Relaxed structures from a DFT study of atomic Ir adsorbed on Ir(111) precovered with 5.8 O per nm²

They can include metastable forms and reference structures, such as a clean host or a free molecule. Learned potentials proposed many of the starting structures, and made any amorphous part.

A slab (Ir97O6), relaxed in rev-vdW-DF2 with the first 64 atoms held:
103
Lattice="10.9144 0 0 -5.4572 9.4522 0 0 0 27.5" pbc="T T F"
Ir 1.364 0.788 6
Ir 4.093 0.788 6
Ir 6.822 0.788 6
Ir 9.55 0.788 6
Ir 0 3.151 6
Ir 2.729 3.151 6
Ir 5.457 3.151 6
Ir 8.186 3.151 6
Ir -1.364 5.514 6
Ir 1.364 5.514 6
Ir 4.093 5.514 6
Ir 6.822 5.514 6
Ir -2.729 7.877 6
Ir 0 7.877 6
Ir 2.729 7.877 6
Ir 5.457 7.877 6
Ir 0 0 8.228
Ir 2.729 0 8.228
Ir 5.457 0 8.228
Ir 8.186 0 8.228
Ir -1.364 2.363 8.228
Ir 1.364 2.363 8.228
Ir 4.093 2.363 8.228
Ir 6.822 2.363 8.228
Ir -2.729 4.726 8.228
Ir 0 4.726 8.228
Ir 2.729 4.726 8.228
Ir 5.457 4.726 8.228
Ir -4.093 7.089 8.228
Ir -1.364 7.089 8.228
Ir 1.364 7.089 8.228
Ir 4.093 7.089 8.228
Ir 0 1.575 10.456
Ir 2.729 1.575 10.456
Ir 5.457 1.575 10.456
Ir 8.186 1.575 10.456
Ir -1.364 3.938 10.456
Ir 1.364 3.938 10.456
Ir 4.093 3.938 10.456
Ir 6.822 3.938 10.456
Ir -2.729 6.301 10.456
Ir 0 6.301 10.456
Ir 2.729 6.301 10.456
Ir 5.457 6.301 10.456
Ir -4.093 8.665 10.456
Ir -1.364 8.665 10.456
Ir 1.364 8.665 10.456
Ir 4.093 8.665 10.456
Ir 1.364 0.788 12.684
Ir 4.093 0.788 12.684
Ir 6.822 0.788 12.684
Ir 9.55 0.788 12.684
Ir 0 3.151 12.684
Ir 2.729 3.151 12.684
Ir 5.457 3.151 12.684
Ir 8.186 3.151 12.684
Ir -1.364 5.514 12.684
Ir 1.364 5.514 12.684
Ir 4.093 5.514 12.684
Ir 6.822 5.514 12.684
Ir -2.729 7.877 12.684
Ir 0 7.877 12.684
Ir 2.729 7.877 12.684
Ir 5.457 7.877 12.684
Ir 5.462 0.012 14.91
Ir -1.349 2.346 14.899
Ir 4.096 2.336 14.923
Ir 6.818 2.345 14.9
Ir 1.368 2.354 14.871
Ir -0.013 4.729 14.909
Ir 2.74 4.723 14.886
Ir 5.468 4.729 14.933
Ir 8.171 4.712 14.902
Ir -1.371 7.083 14.872
Ir 1.369 7.086 14.87
Ir 4.103 7.091 14.909
Ir -2.726 9.43 14.913
Ir 2.726 9.448 14.917
Ir 5.453 9.444 14.878
Ir 6.798 7.096 14.96
Ir 8.236 1.491 17.135
Ir 0.04 1.575 17.117
Ir 2.736 1.574 17.099
Ir 4.022 3.923 17.062
Ir 6.866 3.941 17.143
Ir -1.284 3.953 17.126
Ir 1.363 3.975 17.054
Ir 0.003 6.248 17.139
Ir -2.705 6.285 17.08
Ir 2.731 6.256 17.06
Ir -1.347 8.618 17.12
Ir 1.425 8.65 17.144
Ir 4.021 8.675 17.149
Ir 5.447 1.517 17.162
Ir -3.985 8.656 17.205
Ir 5.468 6.187 17.332
O 8.292 3.081 18.396
O 0.042 7.848 18.421
O 5.408 7.944 18.371
O 1.402 0.869 18.466
O 5.429 1.81 19.157
Ir 5.338 3.651 19.222
O 5.362 5.482 19.276

A slab (Ir97O6), relaxed in rev-vdW-DF2 with the first 64 atoms held:
103
Lattice="10.9144 0 0 -5.4572 9.4522 0 0 0 27.5" pbc="T T F"
Ir 1.364 0.788 6
Ir 4.093 0.788 6
Ir 6.822 0.788 6
Ir 9.55 0.788 6
Ir 0 3.151 6
Ir 2.729 3.151 6
Ir 5.457 3.151 6
Ir 8.186 3.151 6
Ir -1.364 5.514 6
Ir 1.364 5.514 6
Ir 4.093 5.514 6
Ir 6.822 5.514 6
Ir -2.729 7.877 6
Ir 0 7.877 6
Ir 2.729 7.877 6
Ir 5.457 7.877 6
Ir 0 0 8.228
Ir 2.729 0 8.228
Ir 5.457 0 8.228
Ir 8.186 0 8.228
Ir -1.364 2.363 8.228
Ir 1.364 2.363 8.228
Ir 4.093 2.363 8.228
Ir 6.822 2.363 8.228
Ir -2.729 4.726 8.228
Ir 0 4.726 8.228
Ir 2.729 4.726 8.228
Ir 5.457 4.726 8.228
Ir -4.093 7.089 8.228
Ir -1.364 7.089 8.228
Ir 1.364 7.089 8.228
Ir 4.093 7.089 8.228
Ir 0 1.575 10.456
Ir 2.729 1.575 10.456
Ir 5.457 1.575 10.456
Ir 8.186 1.575 10.456
Ir -1.364 3.938 10.456
Ir 1.364 3.938 10.456
Ir 4.093 3.938 10.456
Ir 6.822 3.938 10.456
Ir -2.729 6.301 10.456
Ir 0 6.301 10.456
Ir 2.729 6.301 10.456
Ir 5.457 6.301 10.456
Ir -4.093 8.665 10.456
Ir -1.364 8.665 10.456
Ir 1.364 8.665 10.456
Ir 4.093 8.665 10.456
Ir 1.364 0.788 12.684
Ir 4.093 0.788 12.684
Ir 6.822 0.788 12.684
Ir 9.55 0.788 12.684
Ir 0 3.151 12.684
Ir 2.729 3.151 12.684
Ir 5.457 3.151 12.684
Ir 8.186 3.151 12.684
Ir -1.364 5.514 12.684
Ir 1.364 5.514 12.684
Ir 4.093 5.514 12.684
Ir 6.822 5.514 12.684
Ir -2.729 7.877 12.684
Ir 0 7.877 12.684
Ir 2.729 7.877 12.684
Ir 5.457 7.877 12.684
Ir 5.46 0.012 14.906
Ir 8.199 0.006 14.914
Ir -1.346 2.349 14.893
Ir 4.095 2.336 14.925
Ir 6.815 2.347 14.895
Ir 1.371 2.377 14.898
Ir -0.017 4.713 14.898
Ir 2.743 4.724 14.886
Ir 5.469 4.735 14.933
Ir 8.166 4.711 14.903
Ir -1.358 7.073 14.899
Ir 1.37 7.085 14.867
Ir 4.093 7.081 14.939
Ir -2.738 9.438 14.899
Ir 5.456 9.444 14.871
Ir 6.799 7.096 14.959
Ir 8.241 1.51 17.136
Ir 0.039 1.584 17.118
Ir 2.733 1.576 17.101
Ir -1.345 3.918 17.104
Ir 1.359 3.949 17.102
Ir 4.073 3.916 17.056
Ir -2.663 6.305 17.083
Ir -0.012 6.294 17.137
Ir 2.695 6.296 17.099
Ir -1.315 8.603 17.067
Ir 1.389 8.688 17.067
Ir 4.029 8.686 17.139
Ir 5.433 1.486 17.172
Ir 6.844 3.941 17.151
Ir -4.002 8.659 17.204
Ir 5.471 6.21 17.323
O 8.258 3.086 18.425
O 5.399 7.952 18.386
O 1.407 0.861 18.464
O 1.355 5.512 18.452
O 5.413 1.864 19.149
Ir 5.328 3.701 19.254
O 5.37 5.528 19.285

A slab (Ir97O6), relaxed in rev-vdW-DF2 with the first 64 atoms held:
103
Lattice="10.9144 0 0 -5.4572 9.4522 0 0 0 27.5" pbc="T T F"
Ir 1.364 0.788 6
Ir 4.093 0.788 6
Ir 6.822 0.788 6
Ir 9.55 0.788 6
Ir 0 3.151 6
Ir 2.729 3.151 6
Ir 5.457 3.151 6
Ir 8.186 3.151 6
Ir -1.364 5.514 6
Ir 1.364 5.514 6
Ir 4.093 5.514 6
Ir 6.822 5.514 6
Ir -2.729 7.877 6
Ir 0 7.877 6
Ir 2.729 7.877 6
Ir 5.457 7.877 6
Ir 0 0 8.228
Ir 2.729 0 8.228
Ir 5.457 0 8.228
Ir 8.186 0 8.228
Ir -1.364 2.363 8.228
Ir 1.364 2.363 8.228
Ir 4.093 2.363 8.228
Ir 6.822 2.363 8.228
Ir -2.729 4.726 8.228
Ir 0 4.726 8.228
Ir 2.729 4.726 8.228
Ir 5.457 4.726 8.228
Ir -4.093 7.089 8.228
Ir -1.364 7.089 8.228
Ir 1.364 7.089 8.228
Ir 4.093 7.089 8.228
Ir 0 1.575 10.456
Ir 2.729 1.575 10.456
Ir 5.457 1.575 10.456
Ir 8.186 1.575 10.456
Ir -1.364 3.938 10.456
Ir 1.364 3.938 10.456
Ir 4.093 3.938 10.456
Ir 6.822 3.938 10.456
Ir -2.729 6.301 10.456
Ir 0 6.301 10.456
Ir 2.729 6.301 10.456
Ir 5.457 6.301 10.456
Ir -4.093 8.665 10.456
Ir -1.364 8.665 10.456
Ir 1.364 8.665 10.456
Ir 4.093 8.665 10.456
Ir 1.364 0.788 12.684
Ir 4.093 0.788 12.684
Ir 6.822 0.788 12.684
Ir 9.55 0.788 12.684
Ir 0 3.151 12.684
Ir 2.729 3.151 12.684
Ir 5.457 3.151 12.684
Ir 8.186 3.151 12.684
Ir -1.364 5.514 12.684
Ir 1.364 5.514 12.684
Ir 4.093 5.514 12.684
Ir 6.822 5.514 12.684
Ir -2.729 7.877 12.684
Ir 0 7.877 12.684
Ir 2.729 7.877 12.684
Ir 5.457 7.877 12.684
Ir 5.461 0.009 14.908
Ir 4.112 2.347 14.902
Ir 6.814 2.346 14.899
Ir 1.371 2.373 14.901
Ir 9.551 2.353 14.87
Ir -0.011 4.731 14.919
Ir 2.743 4.726 14.887
Ir 5.466 4.734 14.93
Ir 8.169 4.714 14.904
Ir -1.353 7.077 14.906
Ir 1.372 7.089 14.869
Ir 4.093 7.081 14.944
Ir 6.801 7.078 14.918
Ir -2.728 9.428 14.903
Ir 2.729 9.446 14.917
Ir 5.457 9.439 14.874
Ir 2.7 1.536 17.056
Ir 8.233 1.504 17.141
Ir 0.042 1.584 17.057
Ir -1.346 3.913 17.103
Ir 1.373 3.884 17.11
Ir 4.077 3.922 17.057
Ir -2.715 6.286 17.082
Ir 2.714 6.275 17.109
Ir -4.028 8.68 17.137
Ir -1.419 8.665 17.132
Ir 1.426 8.702 17.148
Ir 4.044 8.692 17.141
Ir 5.433 1.528 17.158
Ir 6.835 3.946 17.155
Ir -0.046 6.237 17.209
Ir 5.465 6.239 17.336
O 8.259 3.076 18.418
O 0.016 7.94 18.393
O 5.463 8.02 18.399
O 1.418 5.442 18.451
O 5.399 1.891 19.133
Ir 5.319 3.731 19.257
O 5.368 5.562 19.29

A slab (Ir97O6), relaxed in rev-vdW-DF2 with the first 64 atoms held:
103
Lattice="10.9144 0 0 -5.4572 9.4522 0 0 0 27.5" pbc="T T F"
Ir 1.364 0.788 6
Ir 4.093 0.788 6
Ir 6.822 0.788 6
Ir 9.55 0.788 6
Ir 0 3.151 6
Ir 2.729 3.151 6
Ir 5.457 3.151 6
Ir 8.186 3.151 6
Ir -1.364 5.514 6
Ir 1.364 5.514 6
Ir 4.093 5.514 6
Ir 6.822 5.514 6
Ir -2.729 7.877 6
Ir 0 7.877 6
Ir 2.729 7.877 6
Ir 5.457 7.877 6
Ir 0 0 8.228
Ir 2.729 0 8.228
Ir 5.457 0 8.228
Ir 8.186 0 8.228
Ir -1.364 2.363 8.228
Ir 1.364 2.363 8.228
Ir 4.093 2.363 8.228
Ir 6.822 2.363 8.228
Ir -2.729 4.726 8.228
Ir 0 4.726 8.228
Ir 2.729 4.726 8.228
Ir 5.457 4.726 8.228
Ir -4.093 7.089 8.228
Ir -1.364 7.089 8.228
Ir 1.364 7.089 8.228
Ir 4.093 7.089 8.228
Ir 0 1.575 10.456
Ir 2.729 1.575 10.456
Ir 5.457 1.575 10.456
Ir 8.186 1.575 10.456
Ir -1.364 3.938 10.456
Ir 1.364 3.938 10.456
Ir 4.093 3.938 10.456
Ir 6.822 3.938 10.456
Ir -2.729 6.301 10.456
Ir 0 6.301 10.456
Ir 2.729 6.301 10.456
Ir 5.457 6.301 10.456
Ir -4.093 8.665 10.456
Ir -1.364 8.665 10.456
Ir 1.364 8.665 10.456
Ir 4.093 8.665 10.456
Ir 1.364 0.788 12.684
Ir 4.093 0.788 12.684
Ir 6.822 0.788 12.684
Ir 9.55 0.788 12.684
Ir 0 3.151 12.684
Ir 2.729 3.151 12.684
Ir 5.457 3.151 12.684
Ir 8.186 3.151 12.684
Ir -1.364 5.514 12.684
Ir 1.364 5.514 12.684
Ir 4.093 5.514 12.684
Ir 6.822 5.514 12.684
Ir -2.729 7.877 12.684
Ir 0 7.877 12.684
Ir 2.729 7.877 12.684
Ir 5.457 7.877 12.684
Ir 0.005 0.008 14.896
Ir 5.46 0.013 14.902
Ir 8.199 0.004 14.914
Ir 4.107 2.348 14.9
Ir 6.814 2.346 14.897
Ir 1.373 2.374 14.899
Ir 9.549 2.354 14.867
Ir -0.018 4.714 14.903
Ir 2.726 4.715 14.911
Ir 5.469 4.737 14.933
Ir 8.179 4.7 14.931
Ir -1.354 7.073 14.899
Ir 1.369 7.088 14.869
Ir 4.096 7.079 14.932
Ir 6.805 7.076 14.917
Ir -2.741 9.437 14.893
Ir 2.744 1.514 17.061
Ir 8.199 1.495 17.142
Ir 0.033 1.566 17.105
Ir 4.089 3.929 17.057
Ir -2.663 6.316 17.082
Ir -0.009 6.339 17.135
Ir 2.7 6.314 17.086
Ir -1.367 8.633 17.062
Ir -4.041 8.686 17.123
Ir 1.393 8.692 17.063
Ir 4.065 8.701 17.125
Ir 5.428 1.491 17.185
Ir 1.433 3.904 17.189
Ir 6.814 3.947 17.153
Ir -1.356 3.966 17.199
Ir 5.482 6.251 17.333
O 8.175 3.05 18.417
O 0.037 3.08 18.446
O 1.373 5.59 18.446
O 5.468 8.014 18.411
O 5.382 1.904 19.154
Ir 5.308 3.742 19.269
O 5.372 5.569 19.291

A slab (Ir97O6), relaxed in rev-vdW-DF2 with the first 64 atoms held:
103
Lattice="10.9144 0 0 -5.4572 9.4522 0 0 0 27.5" pbc="T T F"
Ir 1.364 0.788 6
Ir 4.093 0.788 6
Ir 6.822 0.788 6
Ir 9.55 0.788 6
Ir 0 3.151 6
Ir 2.729 3.151 6
Ir 5.457 3.151 6
Ir 8.186 3.151 6
Ir -1.364 5.514 6
Ir 1.364 5.514 6
Ir 4.093 5.514 6
Ir 6.822 5.514 6
Ir -2.729 7.877 6
Ir 0 7.877 6
Ir 2.729 7.877 6
Ir 5.457 7.877 6
Ir 0 0 8.228
Ir 2.729 0 8.228
Ir 5.457 0 8.228
Ir 8.186 0 8.228
Ir -1.364 2.363 8.228
Ir 1.364 2.363 8.228
Ir 4.093 2.363 8.228
Ir 6.822 2.363 8.228
Ir -2.729 4.726 8.228
Ir 0 4.726 8.228
Ir 2.729 4.726 8.228
Ir 5.457 4.726 8.228
Ir -4.093 7.089 8.228
Ir -1.364 7.089 8.228
Ir 1.364 7.089 8.228
Ir 4.093 7.089 8.228
Ir 0 1.575 10.456
Ir 2.729 1.575 10.456
Ir 5.457 1.575 10.456
Ir 8.186 1.575 10.456
Ir -1.364 3.938 10.456
Ir 1.364 3.938 10.456
Ir 4.093 3.938 10.456
Ir 6.822 3.938 10.456
Ir -2.729 6.301 10.456
Ir 0 6.301 10.456
Ir 2.729 6.301 10.456
Ir 5.457 6.301 10.456
Ir -4.093 8.665 10.456
Ir -1.364 8.665 10.456
Ir 1.364 8.665 10.456
Ir 4.093 8.665 10.456
Ir 1.364 0.788 12.684
Ir 4.093 0.788 12.684
Ir 6.822 0.788 12.684
Ir 9.55 0.788 12.684
Ir 0 3.151 12.684
Ir 2.729 3.151 12.684
Ir 5.457 3.151 12.684
Ir 8.186 3.151 12.684
Ir -1.364 5.514 12.684
Ir 1.364 5.514 12.684
Ir 4.093 5.514 12.684
Ir 6.822 5.514 12.684
Ir -2.729 7.877 12.684
Ir 0 7.877 12.684
Ir 2.729 7.877 12.684
Ir 5.457 7.877 12.684
Ir 8.188 0.014 14.902
Ir -1.355 2.367 14.873
Ir 1.376 2.373 14.911
Ir 4.094 2.362 14.868
Ir 6.816 2.368 14.909
Ir -2.72 4.744 14.895
Ir -0.006 4.735 14.947
Ir 2.725 4.727 14.871
Ir 5.476 4.723 14.904
Ir -4.096 7.103 14.905
Ir -1.359 7.088 14.949
Ir 1.354 7.073 14.909
Ir 4.091 7.073 14.906
Ir -5.441 9.446 14.902
Ir -2.744 9.448 14.904
Ir -0.01 9.435 14.895
Ir 8.216 1.526 17.12
Ir 0.047 1.573 17.064
Ir 2.707 1.634 17.14
Ir 5.469 1.57 17.097
Ir -1.36 3.883 17.107
Ir 1.379 3.877 17.127
Ir 4.097 3.93 17.059
Ir -2.703 6.309 17.147
Ir 2.787 6.313 17.133
Ir 5.376 6.313 17.131
Ir 4.077 8.645 17.059
Ir 1.415 8.69 17.066
Ir 6.774 3.845 17.185
Ir -4.158 8.697 17.198
Ir -1.331 8.659 17.157
Ir -0.023 6.317 17.362
O 4.097 0.875 18.413
O 1.508 5.431 18.416
O 6.742 5.507 18.374
O 8.243 3.072 18.455
O -3.755 8.47 19.132
O -0.571 6.641 19.33
Ir -2.159 7.552 19.303
